Relaxed surfaces of Os7Re2Ti8Si2 (I4/mmm)

Miller indices refer to the conventional cell with roughly a = 3.1 Å, c = 57.2 Å. A slab's termination, or an adsorbate's site, needn't be the most stable one. Unless it was free, the lattice is the bulk crystal's, which may come from another functional.

A (001) slab with Os7Re2Ti10 beyond the crystal's formula (Os14Re4Si2Ti18), relaxed in r2SCAN:
38
Lattice="4.3799 0 0 0 4.3799 0 0 0 41.805" pbc="T T F"
Ti 0 0 7.137
Si 2.19 2.19 7.37
Re 2.19 0 8.569
Re 0 2.19 8.569
Ti 2.19 2.19 10.149
Ti 0 0 10.17
Os 2.19 0 11.692
Os 0 2.19 11.692
Ti 0 0 13.231
Ti 2.19 2.19 13.207
Os 2.19 0 14.762
Os 0 2.19 14.762
Ti 0 0 16.295
Ti 2.19 2.19 16.291
Os 2.19 0 17.832
Os 0 2.19 17.832
Ti 0 0 19.367
Ti 2.19 2.19 19.365
Os 2.19 0 20.903
Os 0 2.19 20.903
Ti 0 0 22.438
Ti 2.19 2.19 22.44
Os 2.19 0 23.973
Os 0 2.19 23.973
Ti 0 0 25.51
Ti 2.19 2.19 25.514
Os 2.19 0 27.043
Os 0 2.19 27.043
Ti 0 0 28.574
Ti 2.19 2.19 28.598
Os 2.19 0 30.113
Os 0 2.19 30.113
Ti 0 0 31.635
Ti 2.19 2.19 31.656
Re 2.19 0 33.236
Re 0 2.19 33.236
Si 2.19 2.19 34.435
Ti 0 0 34.668

A (001) slab with Os2Si2Ti2 beyond the crystal's formula (Os16Re4Si6Ti18), relaxed in r2SCAN:
44
Lattice="4.3799 0 0 0 4.3799 0 0 0 46.2772" pbc="T T F"
Ti 2.19 2.19 7.406
Si 0 0 7.543
Os 2.19 0 8.86
Os 0 2.19 8.86
Ti 0 0 10.43
Ti 2.19 2.19 10.478
Os 2.19 0 11.956
Os 0 2.19 11.956
Ti 0 0 13.506
Ti 2.19 2.19 13.517
Os 2.19 0 15.032
Os 0 2.19 15.032
Ti 0 0 16.568
Ti 2.19 2.19 16.571
Os 2.19 0 18.106
Os 0 2.19 18.106
Ti 0 0 19.625
Ti 2.19 2.19 19.626
Re 2.19 0 21.261
Re 0 2.19 21.261
Si 0 0 22.439
Si 2.19 2.19 22.439
Si 2.19 0 23.838
Si 0 2.19 23.838
Re 0 0 25.016
Re 2.19 2.19 25.016
Ti 2.19 0 26.652
Ti 0 2.19 26.652
Os 0 0 28.171
Os 2.19 2.19 28.171
Ti 2.19 0 29.709
Ti 0 2.19 29.706
Os 0 0 31.245
Os 2.19 2.19 31.245
Ti 2.19 0 32.772
Ti 0 2.19 32.76
Os 0 0 34.321
Os 2.19 2.19 34.321
Ti 2.19 0 35.847
Ti 0 2.19 35.799
Os 0 0 37.417
Os 2.19 2.19 37.417
Si 2.19 0 38.734
Ti 0 2.19 38.871

A (001) slab with Os5Re2Si4Ti6 beyond the crystal's formula (Os26Re8Si10Ti30), relaxed in r2SCAN:
74
Lattice="4.3799 0 0 0 4.3799 0 0 0 68.637" pbc="T T F"
Ti 2.19 2.19 7.41
Si 0 0 7.547
Os 2.19 0 8.861
Os 0 2.19 8.861
Ti 0 0 10.431
Ti 2.19 2.19 10.478
Os 2.19 0 11.96
Os 0 2.19 11.96
Ti 0 0 13.503
Ti 2.19 2.19 13.514
Os 2.19 0 15.036
Os 0 2.19 15.036
Ti 0 0 16.557
Ti 2.19 2.19 16.559
Re 2.19 0 18.191
Re 0 2.19 18.191
Si 0 0 19.371
Si 2.19 2.19 19.371
Si 2.19 0 20.771
Si 0 2.19 20.771
Re 0 0 21.946
Re 2.19 2.19 21.946
Ti 2.19 0 23.586
Ti 0 2.19 23.586
Os 0 0 25.101
Os 2.19 2.19 25.1
Ti 2.19 0 26.645
Ti 0 2.19 26.645
Os 0 0 28.174
Os 2.19 2.19 28.174
Ti 2.19 0 29.713
Ti 0 2.19 29.713
Os 0 0 31.248
Os 2.19 2.19 31.248
Ti 2.19 0 32.783
Ti 0 2.19 32.783
Os 0 0 34.318
Os 2.19 2.19 34.318
Ti 2.19 0 35.854
Ti 0 2.19 35.854
Os 0 0 37.389
Os 2.19 2.19 37.389
Ti 2.19 0 38.924
Ti 0 2.19 38.924
Os 0 0 40.463
Os 2.19 2.19 40.463
Ti 2.19 0 41.992
Ti 0 2.19 41.992
Os 0 0 43.536
Os 2.19 2.19 43.536
Ti 2.19 0 45.051
Ti 0 2.19 45.051
Re 0 0 46.691
Re 2.19 2.19 46.691
Si 2.19 0 47.866
Si 0 2.19 47.866
Si 0 0 49.266
Si 2.19 2.19 49.266
Re 2.19 0 50.445
Re 0 2.19 50.445
Ti 0 0 52.08
Ti 2.19 2.19 52.078
Os 2.19 0 53.601
Os 0 2.19 53.601
Ti 0 0 55.134
Ti 2.19 2.19 55.123
Os 2.19 0 56.677
Os 0 2.19 56.677
Ti 0 0 58.206
Ti 2.19 2.19 58.159
Os 2.19 0 59.775
Os 0 2.19 59.775
Si 0 0 61.09
Ti 2.19 2.19 61.227

A (001) slab with Os6Si2Ti6 beyond the crystal's formula (Os20Re4Si6Ti22), relaxed in r2SCAN:
52
Lattice="4.3799 0 0 0 4.3799 0 0 0 52.4199" pbc="T T F"
Ti 2.19 2.19 7.395
Si 0 0 7.534
Os 2.19 0 8.849
Os 0 2.19 8.849
Ti 0 0 10.42
Ti 2.19 2.19 10.467
Os 2.19 0 11.946
Os 0 2.19 11.946
Ti 0 0 13.498
Ti 2.19 2.19 13.509
Os 2.19 0 15.021
Os 0 2.19 15.021
Ti 0 0 16.565
Ti 2.19 2.19 16.567
Os 2.19 0 18.098
Os 0 2.19 18.098
Ti 0 0 19.633
Ti 2.19 2.19 19.633
Os 2.19 0 21.173
Os 0 2.19 21.173
Ti 0 0 22.693
Ti 2.19 2.19 22.694
Re 2.19 0 24.332
Re 0 2.19 24.332
Si 0 0 25.51
Si 2.19 2.19 25.51
Si 2.19 0 26.91
Si 0 2.19 26.91
Re 0 0 28.088
Re 2.19 2.19 28.088
Ti 2.19 0 29.727
Ti 0 2.19 29.726
Os 0 0 31.247
Os 2.19 2.19 31.247
Ti 2.19 0 32.787
Ti 0 2.19 32.787
Os 0 0 34.322
Os 2.19 2.19 34.322
Ti 2.19 0 35.855
Ti 0 2.19 35.853
Os 0 0 37.399
Os 2.19 2.19 37.399
Ti 2.19 0 38.922
Ti 0 2.19 38.911
Os 0 0 40.474
Os 2.19 2.19 40.474
Ti 2.19 0 42
Ti 0 2.19 41.953
Os 0 0 43.571
Os 2.19 2.19 43.571
Si 2.19 0 44.886
Ti 0 2.19 45.025

A (001) slab with Os10Si2Ti10 beyond the crystal's formula (Os24Re4Si6Ti26), relaxed in r2SCAN:
60
Lattice="4.3799 0 0 0 4.3799 0 0 0 58.5592" pbc="T T F"
Ti 2.19 2.19 7.39
Si 0 0 7.529
Os 2.19 0 8.845
Os 0 2.19 8.845
Ti 0 0 10.416
Ti 2.19 2.19 10.462
Os 2.19 0 11.942
Os 0 2.19 11.942
Ti 0 0 13.494
Ti 2.19 2.19 13.504
Os 2.19 0 15.018
Os 0 2.19 15.018
Ti 0 0 16.562
Ti 2.19 2.19 16.565
Os 2.19 0 18.091
Os 0 2.19 18.091
Ti 0 0 19.633
Ti 2.19 2.19 19.634
Os 2.19 0 21.168
Os 0 2.19 21.168
Ti 0 0 22.702
Ti 2.19 2.19 22.703
Os 2.19 0 24.244
Os 0 2.19 24.244
Ti 0 0 25.763
Ti 2.19 2.19 25.763
Re 2.19 0 27.401
Re 0 2.19 27.401
Si 0 0 28.579
Si 2.19 2.19 28.579
Si 2.19 0 29.98
Si 0 2.19 29.98
Re 0 0 31.158
Re 2.19 2.19 31.158
Ti 2.19 0 32.796
Ti 0 2.19 32.796
Os 0 0 34.316
Os 2.19 2.19 34.316
Ti 2.19 0 35.857
Ti 0 2.19 35.856
Os 0 0 37.391
Os 2.19 2.19 37.391
Ti 2.19 0 38.927
Ti 0 2.19 38.926
Os 0 0 40.468
Os 2.19 2.19 40.468
Ti 2.19 0 41.997
Ti 0 2.19 41.995
Os 0 0 43.542
Os 2.19 2.19 43.542
Ti 2.19 0 45.065
Ti 0 2.19 45.055
Os 0 0 46.617
Os 2.19 2.19 46.617
Ti 2.19 0 48.143
Ti 0 2.19 48.098
Os 0 0 49.714
Os 2.19 2.19 49.714
Si 2.19 0 51.03
Ti 0 2.19 51.169

A (001) slab with Os14Si2Ti14 beyond the crystal's formula (Os28Re4Si6Ti30), relaxed in r2SCAN:
68
Lattice="4.3799 0 0 0 4.3799 0 0 0 64.6797" pbc="T T F"
Ti 2.19 2.19 7.385
Si 0 0 7.524
Os 2.19 0 8.839
Os 0 2.19 8.839
Ti 0 0 10.41
Ti 2.19 2.19 10.456
Os 2.19 0 11.936
Os 0 2.19 11.936
Ti 0 0 13.487
Ti 2.19 2.19 13.497
Os 2.19 0 15.01
Os 0 2.19 15.01
Ti 0 0 16.554
Ti 2.19 2.19 16.557
Os 2.19 0 18.083
Os 0 2.19 18.083
Ti 0 0 19.625
Ti 2.19 2.19 19.625
Os 2.19 0 21.155
Os 0 2.19 21.155
Ti 0 0 22.695
Ti 2.19 2.19 22.696
Os 2.19 0 24.231
Os 0 2.19 24.231
Ti 0 0 25.764
Ti 2.19 2.19 25.765
Os 2.19 0 27.306
Os 0 2.19 27.306
Ti 0 0 28.825
Ti 2.19 2.19 28.825
Re 2.19 0 30.462
Re 0 2.19 30.462
Si 0 0 31.64
Si 2.19 2.19 31.64
Si 2.19 0 33.04
Si 0 2.19 33.04
Re 0 0 34.217
Re 2.19 2.19 34.217
Ti 2.19 0 35.855
Ti 0 2.19 35.855
Os 0 0 37.373
Os 2.19 2.19 37.373
Ti 2.19 0 38.915
Ti 0 2.19 38.915
Os 0 0 40.448
Os 2.19 2.19 40.448
Ti 2.19 0 41.985
Ti 0 2.19 41.984
Os 0 0 43.524
Os 2.19 2.19 43.524
Ti 2.19 0 45.055
Ti 0 2.19 45.054
Os 0 0 46.596
Os 2.19 2.19 46.596
Ti 2.19 0 48.126
Ti 0 2.19 48.123
Os 0 0 49.67
Os 2.19 2.19 49.67
Ti 2.19 0 51.193
Ti 0 2.19 51.183
Os 0 0 52.744
Os 2.19 2.19 52.744
Ti 0 2.19 54.224
Ti 2.19 0 54.27
Os 0 0 55.84
Os 2.19 2.19 55.84
Si 2.19 0 57.156
Ti 0 2.19 57.294

A (001) slab with OsRe2Si4Ti2 beyond the crystal's formula (Os22Re8Si10Ti26), relaxed in r2SCAN:
66
Lattice="4.3799 0 0 0 4.3799 0 0 0 62.4942" pbc="T T F"
Ti 2.19 2.19 7.404
Si 0 0 7.54
Os 2.19 0 8.859
Os 0 2.19 8.859
Ti 0 0 10.421
Ti 2.19 2.19 10.463
Os 2.19 0 11.958
Os 0 2.19 11.958
Ti 0 0 13.482
Ti 2.19 2.19 13.49
Re 2.19 0 15.115
Re 0 2.19 15.115
Si 0 0 16.297
Si 2.19 2.19 16.297
Si 2.19 0 17.698
Si 0 2.19 17.698
Re 0 0 18.868
Re 2.19 2.19 18.869
Ti 2.19 0 20.515
Ti 0 2.19 20.515
Os 0 0 22.026
Os 2.19 2.19 22.025
Ti 2.19 0 23.573
Ti 0 2.19 23.573
Os 0 0 25.1
Os 2.19 2.19 25.1
Ti 2.19 0 26.64
Ti 0 2.19 26.64
Os 0 0 28.175
Os 2.19 2.19 28.175
Ti 2.19 0 29.711
Ti 0 2.19 29.711
Os 0 0 31.247
Os 2.19 2.19 31.247
Ti 2.19 0 32.783
Ti 0 2.19 32.783
Os 0 0 34.319
Os 2.19 2.19 34.319
Ti 2.19 0 35.854
Ti 0 2.19 35.854
Os 0 0 37.394
Os 2.19 2.19 37.394
Ti 2.19 0 38.921
Ti 0 2.19 38.921
Os 0 0 40.469
Os 2.19 2.19 40.469
Ti 2.19 0 41.98
Ti 0 2.19 41.98
Re 0 0 43.626
Re 2.19 2.19 43.625
Si 2.19 0 44.796
Si 0 2.19 44.796
Si 0 0 46.197
Si 2.19 2.19 46.197
Re 2.19 0 47.38
Re 0 2.19 47.38
Ti 0 0 49.012
Ti 2.19 2.19 49.004
Os 2.19 0 50.536
Os 0 2.19 50.536
Ti 2.19 2.19 52.031
Ti 0 0 52.073
Os 2.19 0 53.635
Os 0 2.19 53.635
Si 0 0 54.955
Ti 2.19 2.19 55.09

A (001) slab with Os4Re4Si6Ti6 beyond the crystal's formula (Os18Re8Si10Ti22), relaxed in r2SCAN:
58
Lattice="4.3799 0 0 0 4.3799 0 0 0 56.3549" pbc="T T F"
Ti 2.19 2.19 7.412
Si 0 0 7.545
Os 2.19 0 8.882
Os 0 2.19 8.882
Ti 0 0 10.419
Ti 2.19 2.19 10.446
Re 2.19 0 12.048
Re 0 2.19 12.048
Si 0 0 13.237
Si 2.19 2.19 13.238
Si 2.19 0 14.639
Si 0 2.19 14.639
Re 0 0 15.8
Re 2.19 2.19 15.798
Ti 2.19 0 17.456
Ti 0 2.19 17.456
Os 0 0 18.958
Os 2.19 2.19 18.957
Ti 2.19 0 20.511
Ti 0 2.19 20.511
Os 0 0 22.032
Os 2.19 2.19 22.032
Ti 2.19 0 23.575
Ti 0 2.19 23.575
Os 0 0 25.107
Os 2.19 2.19 25.107
Ti 2.19 0 26.642
Ti 0 2.19 26.642
Os 0 0 28.177
Os 2.19 2.19 28.177
Ti 2.19 0 29.712
Ti 0 2.19 29.712
Os 0 0 31.248
Os 2.19 2.19 31.248
Ti 2.19 0 32.78
Ti 0 2.19 32.78
Os 0 0 34.323
Os 2.19 2.19 34.323
Ti 2.19 0 35.844
Ti 0 2.19 35.844
Os 0 0 37.397
Os 2.19 2.19 37.398
Ti 2.19 0 38.899
Ti 0 2.19 38.899
Re 0 0 40.555
Re 2.19 2.19 40.557
Si 2.19 0 41.716
Si 0 2.19 41.716
Si 0 0 43.118
Si 2.19 2.19 43.116
Re 2.19 0 44.307
Re 0 2.19 44.307
Ti 0 0 45.936
Ti 2.19 2.19 45.909
Os 2.19 0 47.473
Os 0 2.19 47.473
Si 0 0 48.81
Ti 2.19 2.19 48.943
